Relaxed structures from a DFT study of Mg on Mo's site in free-standing monolayer 2H-MoTe2

They can include metastable forms and reference structures, such as a clean host or a free molecule. Learned potentials proposed many of the starting structures, and made any amorphous part.

A slab (MgMo35Te72, charge +1, net moment 5 μB), relaxed in r2SCAN+rVV10:
108
Lattice="21.2375 0 0 -10.6187 18.3922 0 0 0 20" pbc="T T F"
Te 3.544 2.046 8.224
Te 7.09 2.045 8.206
Te 14.151 2.045 8.207
Te 17.697 2.046 8.225
Te 10.62 2.05 8.196
Te 0.001 2.203 8.223
Te 5.315 5.118 8.206
Te 8.852 5.111 8.206
Te 12.389 5.111 8.206
Te 15.925 5.118 8.207
Te -1.776 5.185 8.157
Te 1.779 5.185 8.157
Te -3.546 8.187 8.203
Te 0.001 8.195 8.215
Te 3.548 8.187 8.203
Te 7.086 8.172 8.197
Te 10.62 8.174 8.206
Te 14.155 8.172 8.197
Te -5.301 11.228 8.203
Te -1.764 11.243 8.197
Te 1.767 11.243 8.197
Te 5.304 11.228 8.203
Te 8.846 11.233 8.207
Te 12.395 11.233 8.207
Te -7.016 14.262 8.157
Te -3.521 14.296 8.214
Te 0.002 14.301 8.197
Te 3.525 14.296 8.215
Te 7.02 14.261 8.156
Te 10.621 14.304 8.225
Te -8.71 17.292 8.221
Te -5.239 17.341 8.157
Te 5.242 17.341 8.156
Te 8.714 17.293 8.227
Te -1.754 17.372 8.203
Te 1.756 17.372 8.203
Mg 0.005 0.001 10
Mo 10.62 0.014 10
Mo 5.325 3.075 10
Mo 8.858 3.063 10
Mo 12.382 3.063 10
Mo 15.916 3.074 10
Mo -1.823 3.226 10
Mo 1.825 3.225 10
Mo -3.531 6.146 10.001
Mo 0.001 6.132 10
Mo 3.534 6.146 10
Mo 7.081 6.14 10
Mo 10.62 6.132 10.001
Mo 14.159 6.14 10.001
Mo -1.779 9.211 10.001
Mo 1.781 9.212 10
Mo 5.322 9.19 10
Mo 8.844 9.192 10
Mo 12.397 9.192 10.001
Mo 15.918 9.19 10.001
Mo -3.531 12.247 10
Mo 3.534 12.246 10
Mo 10.621 12.247 10
Mo -7.061 12.261 10
Mo 0.002 12.263 10
Mo 7.064 12.261 10
Mo -8.735 15.202 10
Mo 8.739 15.2 10
Mo -5.307 15.327 10
Mo -1.751 15.329 10
Mo 1.753 15.33 10
Mo 5.312 15.328 10
Mo -6.914 18.361 10
Mo -3.529 18.38 10
Mo 3.532 18.379 10
Mo 6.914 18.361 10
Te 3.544 2.046 11.775
Te 7.089 2.045 11.793
Te 14.151 2.044 11.794
Te 17.698 2.046 11.775
Te 10.62 2.05 11.804
Te 0.001 2.202 11.776
Te 5.315 5.118 11.794
Te 8.852 5.111 11.795
Te 12.388 5.111 11.795
Te 15.925 5.118 11.794
Te -1.776 5.185 11.844
Te 1.779 5.184 11.843
Te -3.546 8.188 11.798
Te 0.001 8.195 11.786
Te 3.549 8.187 11.797
Te 7.086 8.172 11.804
Te 10.62 8.174 11.795
Te 14.155 8.173 11.804
Te -5.301 11.228 11.798
Te -1.764 11.243 11.804
Te 1.767 11.243 11.804
Te 5.304 11.228 11.798
Te 8.846 11.233 11.793
Te 12.394 11.233 11.794
Te -7.017 14.262 11.843
Te -3.521 14.296 11.786
Te 0.002 14.301 11.804
Te 3.525 14.297 11.785
Te 7.02 14.262 11.844
Te 10.621 14.304 11.774
Te -8.711 17.292 11.778
Te -5.24 17.341 11.842
Te 5.242 17.341 11.844
Te 8.713 17.292 11.774
Te -1.754 17.372 11.797
Te 1.756 17.372 11.798

A slab (MgMo35Te72, charge +1, net moment 3 μB), relaxed in HSE06:
108
Lattice="21.0747 0 0 -10.5374 18.2512 0 0 0 20" pbc="T T F"
Te 7.045 2.028 8.219
Te 10.551 2.031 8.201
Te 14.07 2.018 8.211
Te 3.533 2.056 8.219
Te 0.055 2.245 8.18
Te 5.285 5.089 8.211
Te 8.795 5.068 8.211
Te 12.31 5.06 8.22
Te 15.825 5.057 8.211
Te -1.758 5.162 8.162
Te 1.787 5.174 8.177
Te -3.519 8.128 8.217
Te 0.001 8.146 8.217
Te 3.522 8.14 8.201
Te 7.033 8.107 8.209
Te 10.546 8.1 8.211
Te 14.054 8.098 8.201
Te -5.27 11.146 8.208
Te 5.248 11.131 8.2
Te 8.773 11.13 8.212
Te 12.303 11.136 8.219
Te -1.763 11.165 8.201
Te 1.742 11.162 8.209
Te 6.95 14.116 8.178
Te -6.993 14.169 8.16
Te -3.519 14.199 8.232
Te -0.014 14.195 8.201
Te 3.483 14.178 8.217
Te 10.523 14.164 8.219
Te 8.62 17.08 8.177
Te -5.231 17.223 8.161
Te -1.751 17.242 8.208
Te 1.738 17.235 8.217
Te 5.187 17.193 8.162
Te 17.63 1.989 8.264
Te -8.725 17.203 8.293
Mo 3.666 0.007 10
Mo 10.529 0.017 10
Mg 20.854 0.126 9.997
Mo 8.808 3.039 10
Mo 12.309 3.02 10
Mo 15.821 3.032 10
Mo 5.293 3.061 10
Mo -1.724 3.23 10
Mo 1.85 3.217 10
Mo -3.496 6.089 10
Mo -0.005 6.11 10
Mo 3.529 6.134 10
Mo 7.039 6.087 10
Mo 10.548 6.077 10
Mo 14.077 6.081 10
Mo 1.765 9.142 10.001
Mo 5.273 9.123 10
Mo 8.786 9.112 10
Mo 12.309 9.103 10
Mo 15.787 9.123 10
Mo -1.761 9.152 10
Mo 6.989 12.128 10
Mo 10.533 12.136 10
Mo -7.009 12.177 10
Mo -3.517 12.153 10
Mo -0.016 12.177 10
Mo 3.502 12.151 10.001
Mo 8.676 15.043 10
Mo 12.365 15.071 10
Mo -5.305 15.23 10
Mo -1.747 15.22 10
Mo 1.73 15.2 10.001
Mo 5.243 15.2 10
Mo 6.879 18.128 10.001
Mo -3.513 18.233 10
Mo 3.515 18.235 10
Te 17.63 1.989 11.736
Te -8.726 17.204 11.706
Te 7.044 2.028 11.781
Te 10.551 2.031 11.8
Te 14.07 2.018 11.79
Te 3.532 2.056 11.781
Te 0.055 2.243 11.818
Te 5.284 5.088 11.789
Te 8.795 5.068 11.79
Te 12.31 5.06 11.781
Te 15.825 5.057 11.79
Te -1.758 5.162 11.839
Te 1.787 5.174 11.823
Te -3.519 8.128 11.783
Te 0.001 8.146 11.784
Te 3.522 8.14 11.8
Te 7.033 8.107 11.792
Te 10.546 8.1 11.79
Te 14.054 8.098 11.8
Te -5.27 11.146 11.793
Te 5.249 11.131 11.801
Te 8.773 11.13 11.789
Te 12.303 11.136 11.781
Te -1.763 11.165 11.8
Te 1.742 11.162 11.792
Te 6.95 14.117 11.823
Te -6.994 14.169 11.84
Te -3.519 14.199 11.769
Te -0.014 14.195 11.8
Te 3.483 14.178 11.784
Te 10.523 14.165 11.781
Te 8.622 17.081 11.821
Te -5.232 17.223 11.839
Te -1.751 17.242 11.793
Te 1.738 17.235 11.783
Te 5.187 17.193 11.839

A slab (MgMo35Te72, charge +1, net moment 5 μB), relaxed in HSE06:
108
Lattice="21.0747 0 0 -10.5374 18.2512 0 0 0 20" pbc="T T F"
Te 3.518 2.031 8.236
Te 7.036 2.027 8.215
Te 10.537 2.033 8.205
Te 14.039 2.027 8.215
Te 17.557 2.032 8.235
Te 0 2.197 8.228
Te -1.764 5.148 8.164
Te 1.764 5.148 8.164
Te 5.273 5.08 8.215
Te 8.783 5.07 8.215
Te 12.292 5.07 8.215
Te 15.802 5.08 8.215
Te -3.52 8.126 8.211
Te 0 8.132 8.223
Te 3.52 8.126 8.21
Te 7.03 8.109 8.205
Te 10.538 8.11 8.214
Te 14.045 8.109 8.205
Te -5.26 11.14 8.211
Te 5.26 11.14 8.21
Te 8.775 11.144 8.214
Te 12.301 11.144 8.214
Te -1.751 11.156 8.206
Te 1.751 11.156 8.205
Te -6.961 14.15 8.164
Te 6.962 14.15 8.162
Te -3.494 14.185 8.223
Te 0 14.19 8.205
Te 3.495 14.185 8.222
Te 10.539 14.188 8.234
Te -8.634 17.154 8.224
Te -5.197 17.205 8.165
Te -1.74 17.236 8.211
Te 1.74 17.237 8.21
Te 5.198 17.206 8.162
Te 8.639 17.156 8.227
Mo 10.538 0.012 10.002
Mo 8.789 3.038 10.002
Mo 12.286 3.038 10.002
Mo 5.286 3.053 10.001
Mo 15.788 3.052 10.001
Mo -1.81 3.206 10
Mo 1.81 3.206 10
Mo -3.505 6.103 10.001
Mo 0 6.086 10.001
Mo 3.505 6.103 10.001
Mo 7.026 6.092 10.001
Mo 10.537 6.083 10.001
Mo 14.049 6.093 10.002
Mo -1.766 9.141 10.002
Mo 1.766 9.141 10.001
Mo 5.279 9.12 10.001
Mo 8.774 9.12 10.001
Mo 12.301 9.12 10.001
Mo 15.796 9.12 10.002
Mo 10.538 12.146 10
Mo -7.005 12.164 10.001
Mo -3.504 12.152 10.002
Mo 0 12.168 10.001
Mo 3.505 12.151 10.001
Mo 7.005 12.165 10
Mo -8.666 15.083 10
Mo 8.667 15.081 9.998
Mo -5.266 15.208 10.001
Mo -1.738 15.21 10.002
Mo 1.739 15.21 10.001
Mo 5.268 15.209 10
Mg -10.531 18.249 9.998
Mo -6.857 18.216 10.001
Mo -3.499 18.235 10.002
Mo 3.501 18.235 10.001
Mo 6.857 18.216 9.999
Te 3.518 2.031 11.766
Te 7.035 2.027 11.788
Te 10.537 2.033 11.798
Te 14.039 2.026 11.787
Te 17.558 2.03 11.765
Te 0 2.195 11.772
Te -1.764 5.147 11.838
Te 1.764 5.147 11.838
Te 5.273 5.08 11.788
Te 8.782 5.071 11.789
Te 12.292 5.07 11.788
Te 15.802 5.079 11.788
Te -3.52 8.126 11.793
Te 0 8.132 11.78
Te 3.52 8.126 11.792
Te 7.03 8.109 11.797
Te 10.537 8.11 11.788
Te 14.045 8.109 11.798
Te -5.26 11.14 11.792
Te 5.261 11.141 11.792
Te 8.775 11.145 11.786
Te 12.3 11.145 11.787
Te -1.751 11.156 11.798
Te 1.752 11.157 11.797
Te -6.962 14.15 11.838
Te -3.495 14.185 11.78
Te 0.001 14.19 11.798
Te 3.496 14.186 11.779
Te 6.964 14.151 11.836
Te 10.538 14.19 11.764
Te -8.635 17.153 11.776
Te -5.198 17.205 11.838
Te -1.74 17.236 11.793
Te 1.741 17.236 11.792
Te 5.2 17.206 11.837
Te 8.639 17.153 11.77

A slab (MgMo35Te72, charge +1, net moment 1 μB), relaxed in HSE06:
108
Lattice="21.0747 0 0 -10.5374 18.2512 0 0 0 20" pbc="T T F"
Te 7.052 2.03 8.218
Te 10.553 2.033 8.202
Te 14.069 2.018 8.212
Te 3.547 2.062 8.212
Te 0.066 2.215 8.188
Te -1.755 5.147 8.164
Te 5.29 5.092 8.213
Te 8.799 5.072 8.21
Te 12.312 5.064 8.218
Te 15.826 5.059 8.21
Te 1.787 5.162 8.176
Te -3.517 8.124 8.216
Te 0.001 8.138 8.219
Te 3.522 8.135 8.202
Te 7.036 8.11 8.207
Te 10.548 8.107 8.212
Te 14.055 8.102 8.202
Te -5.27 11.149 8.209
Te 5.248 11.129 8.203
Te 8.775 11.138 8.214
Te 12.304 11.144 8.216
Te -1.763 11.162 8.201
Te 1.74 11.157 8.207
Te 6.94 14.116 8.173
Te -6.994 14.176 8.159
Te -3.518 14.2 8.23
Te -0.015 14.192 8.201
Te 3.478 14.175 8.218
Te 10.514 14.182 8.227
Te 8.592 17.076 8.165
Te -5.225 17.227 8.163
Te -1.749 17.241 8.206
Te 1.734 17.234 8.215
Te 5.176 17.189 8.161
Te 17.624 1.983 8.267
Te -8.724 17.23 8.294
Mo 3.674 0.022 10
Mo 10.529 0.016 10
Mg 20.814 0.084 10.003
Mo 8.81 3.043 10
Mo 12.31 3.025 10
Mo 15.82 3.036 10.001
Mo 5.302 3.062 10
Mo -1.712 3.21 10.002
Mo 1.863 3.204 10.001
Mo -3.495 6.086 10
Mo -0.001 6.099 10.001
Mo 3.527 6.127 10
Mo 7.044 6.093 10
Mo 10.552 6.081 10
Mo 14.077 6.083 10
Mo -1.762 9.148 10
Mo 1.766 9.139 10
Mo 5.276 9.119 10
Mo 8.785 9.117 10
Mo 12.311 9.114 10
Mo 15.792 9.124 10
Mo 3.498 12.147 10
Mo 6.988 12.135 10.001
Mo 10.539 12.143 10
Mo -7.013 12.183 10
Mo -3.516 12.155 10
Mo -0.016 12.173 10
Mo 8.654 15.045 10.001
Mo -8.7 15.09 10
Mo -5.302 15.232 10
Mo -1.747 15.22 10
Mo 1.726 15.2 10
Mo 5.24 15.196 10.001
Mo 6.86 18.128 10.002
Mo -3.506 18.236 10
Mo 3.507 18.231 10
Te 17.623 1.984 11.736
Te -8.723 17.23 11.707
Te 7.052 2.03 11.782
Te 10.553 2.033 11.798
Te 14.069 2.019 11.788
Te 3.547 2.062 11.788
Te 0.066 2.216 11.815
Te -1.755 5.148 11.837
Te 5.29 5.091 11.788
Te 8.799 5.072 11.79
Te 12.312 5.064 11.782
Te 15.826 5.059 11.79
Te 1.787 5.163 11.825
Te -3.518 8.124 11.784
Te 0 8.138 11.782
Te 3.522 8.135 11.799
Te 7.037 8.11 11.794
Te 10.549 8.106 11.788
Te 14.055 8.102 11.798
Te -5.27 11.149 11.791
Te 5.248 11.129 11.798
Te 8.776 11.138 11.787
Te 12.304 11.144 11.784
Te -1.763 11.162 11.798
Te 1.74 11.157 11.793
Te 6.94 14.116 11.829
Te -6.993 14.176 11.841
Te -3.518 14.2 11.769
Te -0.016 14.192 11.799
Te 3.477 14.174 11.783
Te 10.515 14.181 11.775
Te 8.591 17.075 11.838
Te -5.225 17.227 11.836
Te -1.749 17.241 11.794
Te 1.733 17.234 11.785
Te 5.175 17.189 11.841

A slab (MgMo35Te72, net moment 2 μB), relaxed in HSE06:
108
Lattice="21.0747 0 0 -10.5374 18.2512 0 0 0 20" pbc="T T F"
Te 3.512 2.028 8.227
Te 7.035 2.026 8.214
Te 10.537 2.032 8.213
Te 14.039 2.026 8.214
Te 17.562 2.027 8.228
Te -0.001 2.158 8.173
Te -1.771 5.122 8.186
Te 1.769 5.121 8.186
Te 5.273 5.079 8.217
Te 8.783 5.074 8.211
Te 12.29 5.074 8.211
Te 15.8 5.079 8.217
Te -3.517 8.124 8.204
Te -0.001 8.121 8.221
Te 3.515 8.124 8.204
Te 7.029 8.115 8.206
Te 10.536 8.122 8.221
Te 14.044 8.115 8.206
Te -5.258 11.141 8.216
Te -1.75 11.15 8.204
Te 1.749 11.15 8.203
Te 5.257 11.141 8.216
Te 8.78 11.168 8.212
Te 12.293 11.168 8.211
Te -6.951 14.142 8.161
Te 6.948 14.143 8.16
Te -3.487 14.182 8.216
Te -0.001 14.184 8.209
Te 3.485 14.182 8.217
Te -8.615 17.157 8.189
Te -5.186 17.212 8.184
Te -1.733 17.231 8.201
Te 1.731 17.23 8.201
Te 5.184 17.211 8.183
Te 8.61 17.156 8.188
Te 10.536 14.262 8.263
Mo 5.281 3.046 10
Mo 8.784 3.046 10
Mo 12.289 3.046 10
Mo 15.793 3.047 10
Mo -1.795 3.156 10
Mo 1.795 3.154 10
Mo -3.515 6.114 10
Mo -0.001 6.086 10
Mo 3.513 6.114 10
Mo 7.033 6.096 10
Mo 10.537 6.087 10
Mo 14.04 6.096 10
Mo -1.766 9.136 10
Mo 1.764 9.136 10
Mo 5.274 9.115 10
Mo 8.769 9.142 10
Mo 12.303 9.142 10
Mo 15.8 9.116 10
Mo -7.012 12.17 10
Mo -3.495 12.155 10
Mo -0.001 12.158 10
Mo 3.493 12.154 10
Mo 7.01 12.172 10
Mo 10.537 12.171 10
Mo -8.607 15.127 10
Mo 8.604 15.125 10
Mo -5.253 15.186 10
Mo -1.74 15.21 10
Mo 1.738 15.21 10
Mo 5.251 15.186 10
Mo -6.862 18.23 10
Mo -3.467 18.236 10
Mo -0.001 18.249 10
Mo 3.466 18.235 10
Mo 6.859 18.228 10
Mg 10.534 18.238 9.999
Te 10.536 14.262 11.737
Te 3.511 2.028 11.773
Te 7.035 2.026 11.786
Te 10.537 2.032 11.787
Te 14.039 2.026 11.785
Te 17.562 2.027 11.772
Te -0.001 2.157 11.826
Te -1.771 5.121 11.814
Te 1.769 5.121 11.813
Te 5.273 5.078 11.782
Te 8.783 5.074 11.788
Te 12.29 5.074 11.788
Te 15.8 5.079 11.783
Te -3.517 8.124 11.795
Te -0.001 8.121 11.779
Te 3.515 8.124 11.795
Te 7.029 8.115 11.794
Te 10.536 8.122 11.779
Te 14.044 8.115 11.794
Te -5.258 11.141 11.784
Te -1.75 11.15 11.796
Te 1.749 11.149 11.797
Te 5.257 11.141 11.784
Te 8.78 11.168 11.788
Te 12.293 11.168 11.789
Te -6.951 14.142 11.839
Te 6.948 14.143 11.84
Te -3.487 14.182 11.784
Te -0.001 14.184 11.791
Te 3.485 14.182 11.783
Te -8.615 17.157 11.811
Te -5.186 17.212 11.816
Te -1.733 17.231 11.799
Te 1.731 17.23 11.799
Te 5.184 17.211 11.817
Te 8.611 17.157 11.812

A slab (MgMo35Te72, net moment 2 μB), relaxed in HSE06:
108
Lattice="21.0747 0 0 -10.5374 18.2512 0 0 0 20" pbc="T T F"
Te -1.76 5.139 8.147
Te 1.76 5.138 8.147
Te 3.523 2.016 8.243
Te 7.042 2.027 8.213
Te 10.537 2.033 8.208
Te 14.033 2.027 8.212
Te 17.551 2.016 8.243
Te 5.269 5.08 8.219
Te 8.782 5.077 8.215
Te 12.293 5.077 8.216
Te 15.806 5.08 8.219
Te -3.519 8.122 8.21
Te 0 8.12 8.229
Te 3.519 8.122 8.209
Te 7.031 8.118 8.207
Te 10.537 8.122 8.214
Te 14.044 8.118 8.207
Te -5.254 11.14 8.207
Te -1.75 11.149 8.204
Te 1.75 11.149 8.203
Te 5.254 11.14 8.207
Te 8.778 11.164 8.214
Te 12.297 11.164 8.214
Te -6.961 14.153 8.182
Te -3.486 14.178 8.217
Te 0 14.181 8.206
Te 3.486 14.178 8.217
Te 6.961 14.154 8.182
Te 10.538 14.237 8.245
Te -8.582 17.177 8.165
Te -5.164 17.206 8.168
Te -1.73 17.228 8.205
Te 1.729 17.229 8.205
Te 5.164 17.206 8.167
Te 8.583 17.178 8.166
Te -0.001 2.118 8.319
Mo 10.537 0.005 10
Mo 8.79 3.044 10
Mo 12.285 3.043 10
Mo 5.296 3.052 10
Mo 15.778 3.052 10
Mo -1.829 3.232 10
Mo 1.829 3.231 10
Mo -3.491 6.1 10
Mo 0 6.065 10
Mo 3.491 6.1 10
Mo 7.025 6.1 10
Mo 10.537 6.093 10
Mo 14.05 6.101 10
Mo -1.769 9.136 10
Mo 1.769 9.136 10
Mo 5.274 9.122 10
Mo 8.777 9.135 10
Mo 12.297 9.134 10
Mo 15.8 9.122 10
Mo -3.497 12.149 10
Mo 3.497 12.149 10
Mo -6.995 12.154 10
Mo 0 12.157 10
Mo 6.996 12.154 9.999
Mo 10.537 12.176 9.999
Mo -8.657 15.134 9.999
Mo 8.657 15.134 9.998
Mo -5.238 15.203 10
Mo -1.736 15.202 10
Mo 1.736 15.202 10
Mo 5.237 15.203 9.999
Mg 10.538 17.976 9.993
Mo -6.832 18.195 9.999
Mo -3.47 18.236 10
Mo 3.47 18.236 10
Mo 6.831 18.194 9.998
Te 0 2.117 11.678
Te 3.523 2.015 11.756
Te 7.041 2.027 11.787
Te 10.537 2.034 11.792
Te 14.033 2.027 11.787
Te 17.551 2.015 11.756
Te 5.269 5.08 11.781
Te 8.782 5.077 11.785
Te 12.293 5.077 11.784
Te 15.806 5.08 11.781
Te -3.519 8.122 11.791
Te 0 8.12 11.771
Te 3.519 8.122 11.791
Te 7.031 8.119 11.793
Te 10.537 8.122 11.785
Te 14.044 8.119 11.793
Te -5.254 11.14 11.793
Te -1.75 11.149 11.797
Te 1.75 11.149 11.796
Te 5.254 11.14 11.792
Te 8.778 11.164 11.785
Te 12.296 11.164 11.785
Te -6.962 14.154 11.816
Te -3.487 14.178 11.783
Te 0 14.181 11.794
Te 3.487 14.178 11.783
Te 6.962 14.154 11.816
Te 10.537 14.237 11.753
Te -8.587 17.179 11.828
Te -5.166 17.206 11.831
Te -1.73 17.228 11.795
Te 1.73 17.229 11.795
Te 5.166 17.206 11.831
Te 8.587 17.18 11.827
Te -1.76 5.139 11.853
Te 1.76 5.138 11.852

A slab (MgMo35Te72, charge +2, net moment 2 μB), relaxed in HSE06:
108
Lattice="21.0747 0 0 -10.5374 18.2512 0 0 0 20" pbc="T T F"
Te 6.93 14.111 8.143
Te -6.967 14.161 8.123
Te 5.168 17.189 8.15
Te 7.049 2.028 8.218
Te 10.55 2.036 8.199
Te 14.062 2.017 8.207
Te 3.537 2.059 8.213
Te 0.049 2.231 8.181
Te 5.288 5.09 8.214
Te 8.796 5.07 8.206
Te 12.307 5.063 8.215
Te 15.818 5.06 8.213
Te -1.76 5.155 8.153
Te 1.785 5.165 8.175
Te -3.522 8.123 8.217
Te 0 8.139 8.221
Te 3.523 8.136 8.198
Te 7.036 8.107 8.198
Te 10.545 8.108 8.218
Te 14.049 8.1 8.191
Te -5.278 11.147 8.222
Te 5.255 11.13 8.212
Te 8.776 11.145 8.21
Te -1.762 11.161 8.196
Te 1.741 11.158 8.203
Te 12.298 11.15 8.213
Te -3.509 14.199 8.232
Te -0.011 14.191 8.202
Te 3.479 14.178 8.218
Te 10.522 14.21 8.235
Te 8.583 17.074 8.194
Te -5.207 17.216 8.153
Te -1.741 17.242 8.201
Te 1.734 17.238 8.213
Te 17.616 1.991 8.256
Te -8.681 17.185 8.323
Mo 3.715 0.012 9.999
Mo 10.53 0.02 10
Mg 20.855 0.108 9.997
Mo 8.808 3.044 10
Mo 12.309 3.023 10
Mo 15.81 3.03 10
Mo 5.297 3.058 10
Mo -1.746 3.232 9.999
Mo 1.849 3.207 9.999
Mo -3.493 6.081 10
Mo -0.008 6.093 9.999
Mo 3.524 6.13 10
Mo 7.048 6.096 10
Mo 10.548 6.076 10
Mo 14.066 6.092 10
Mo 1.771 9.143 10
Mo 5.283 9.109 10
Mo 8.773 9.128 10
Mo 12.32 9.125 10
Mo 15.776 9.11 10
Mo -1.766 9.153 10
Mo 10.537 12.148 10
Mo -7.036 12.216 10
Mo -3.509 12.154 10
Mo -0.016 12.169 10
Mo 3.496 12.151 10
Mo 7.009 12.165 10
Mo -8.634 15.029 10
Mo 8.605 15.018 10
Mo -5.316 15.218 10
Mo -1.74 15.227 10
Mo 1.73 15.206 10
Mo 5.258 15.195 10
Mo 6.822 18.143 9.999
Mo -3.5 18.227 10
Mo 3.512 18.233 10
Te 17.617 1.991 11.742
Te -8.682 17.187 11.674
Te 7.049 2.028 11.782
Te 10.55 2.036 11.801
Te 14.062 2.018 11.793
Te 3.536 2.059 11.785
Te 0.049 2.226 11.814
Te 5.288 5.09 11.786
Te 8.796 5.07 11.794
Te 12.307 5.063 11.785
Te 15.818 5.06 11.787
Te -1.76 5.154 11.846
Te 1.785 5.164 11.824
Te -3.522 8.123 11.783
Te 0.001 8.139 11.779
Te 3.523 8.136 11.802
Te 7.036 8.107 11.801
Te 10.545 8.108 11.782
Te 14.049 8.1 11.81
Te -5.278 11.147 11.779
Te 5.255 11.13 11.787
Te 8.776 11.145 11.79
Te -1.762 11.161 11.804
Te 1.741 11.158 11.797
Te 12.298 11.15 11.787
Te -3.509 14.199 11.768
Te -0.011 14.191 11.798
Te 3.479 14.178 11.782
Te 10.522 14.21 11.765
Te 8.587 17.077 11.801
Te -5.208 17.217 11.847
Te -1.742 17.242 11.799
Te 1.734 17.238 11.787
Te 5.169 17.189 11.85
Te 6.929 14.112 11.856
Te -6.967 14.162 11.877

A slab (MgMo35Te72, charge -1, net moment 3 μB), relaxed in r2SCAN+rVV10:
108
Lattice="21.2375 0 0 -10.6187 18.3922 0 0 0 20" pbc="T T F"
Te 3.513 2.03 8.237
Te 7.078 2.04 8.212
Te 10.618 2.045 8.207
Te 14.159 2.04 8.21
Te 17.723 2.032 8.238
Te 0 2.2 8.171
Te 5.305 5.112 8.212
Te 8.846 5.109 8.212
Te 12.389 5.109 8.211
Te 15.932 5.113 8.21
Te -1.782 5.184 8.173
Te 1.782 5.186 8.174
Te -3.542 8.195 8.202
Te 0.001 8.2 8.215
Te 3.544 8.195 8.204
Te 7.08 8.175 8.208
Te 10.618 8.177 8.212
Te 14.157 8.175 8.205
Te -5.295 11.229 8.203
Te -1.762 11.245 8.201
Te 1.765 11.245 8.203
Te 5.296 11.231 8.205
Te 8.845 11.243 8.211
Te 12.393 11.242 8.21
Te -7.021 14.258 8.172
Te -3.519 14.295 8.214
Te 0.001 14.3 8.203
Te 3.522 14.296 8.215
Te 7.024 14.261 8.175
Te 10.619 14.333 8.239
Te -8.715 17.293 8.17
Te -5.24 17.345 8.174
Te 5.243 17.346 8.176
Te 8.721 17.298 8.174
Te -1.752 17.365 8.202
Te 1.754 17.365 8.204
Mg 0.004 0.006 9.99
Mo 10.619 0.002 10.003
Mo 5.311 3.068 10.002
Mo 8.851 3.062 10.003
Mo 12.387 3.061 10.002
Mo 15.923 3.069 10.002
Mo -1.79 3.218 10
Mo 1.789 3.218 9.999
Mo 7.076 6.136 10.003
Mo 10.618 6.132 10.003
Mo 14.161 6.137 10.001
Mo -3.539 6.166 10.001
Mo 0 6.154 10.002
Mo 3.54 6.167 10.003
Mo -5.311 9.196 10.001
Mo -1.775 9.216 10.003
Mo 1.776 9.215 10.004
Mo 5.31 9.198 10.004
Mo 8.844 9.198 10.003
Mo 12.395 9.197 10.002
Mo -7.05 12.246 10.001
Mo -3.526 12.249 10.002
Mo 7.052 12.247 10.003
Mo 0.001 12.263 10.004
Mo 3.528 12.251 10.005
Mo 10.619 12.256 10.002
Mo -8.727 15.235 9.999
Mo 8.732 15.239 10.002
Mo -5.292 15.316 10.001
Mo -1.752 15.326 10.003
Mo 1.753 15.325 10.004
Mo 5.293 15.318 10.003
Mo -6.941 18.336 9.999
Mo 6.944 18.339 10.001
Mo -3.51 18.375 10.002
Mo 3.512 18.378 10.003
Te 3.51 2.029 11.763
Te 7.077 2.039 11.793
Te 10.619 2.046 11.798
Te 14.159 2.04 11.794
Te 17.724 2.033 11.764
Te -0.001 2.192 11.821
Te 5.304 5.111 11.794
Te 8.847 5.108 11.794
Te 12.39 5.109 11.793
Te 15.932 5.113 11.792
Te -1.782 5.183 11.829
Te 1.781 5.182 11.829
Te -3.543 8.194 11.801
Te 0 8.198 11.791
Te 3.543 8.194 11.804
Te 7.08 8.175 11.799
Te 10.619 8.177 11.793
Te 14.158 8.175 11.798
Te -5.295 11.229 11.801
Te -1.764 11.245 11.805
Te 1.765 11.245 11.805
Te 5.297 11.231 11.803
Te 8.846 11.244 11.795
Te 12.393 11.243 11.793
Te -7.023 14.26 11.829
Te -3.521 14.296 11.79
Te 0 14.301 11.804
Te 3.522 14.297 11.793
Te 7.026 14.262 11.83
Te 10.621 14.335 11.763
Te -8.723 17.298 11.821
Te -5.243 17.346 11.828
Te 5.244 17.347 11.829
Te 8.726 17.301 11.824
Te -1.753 17.366 11.803
Te 1.754 17.366 11.802
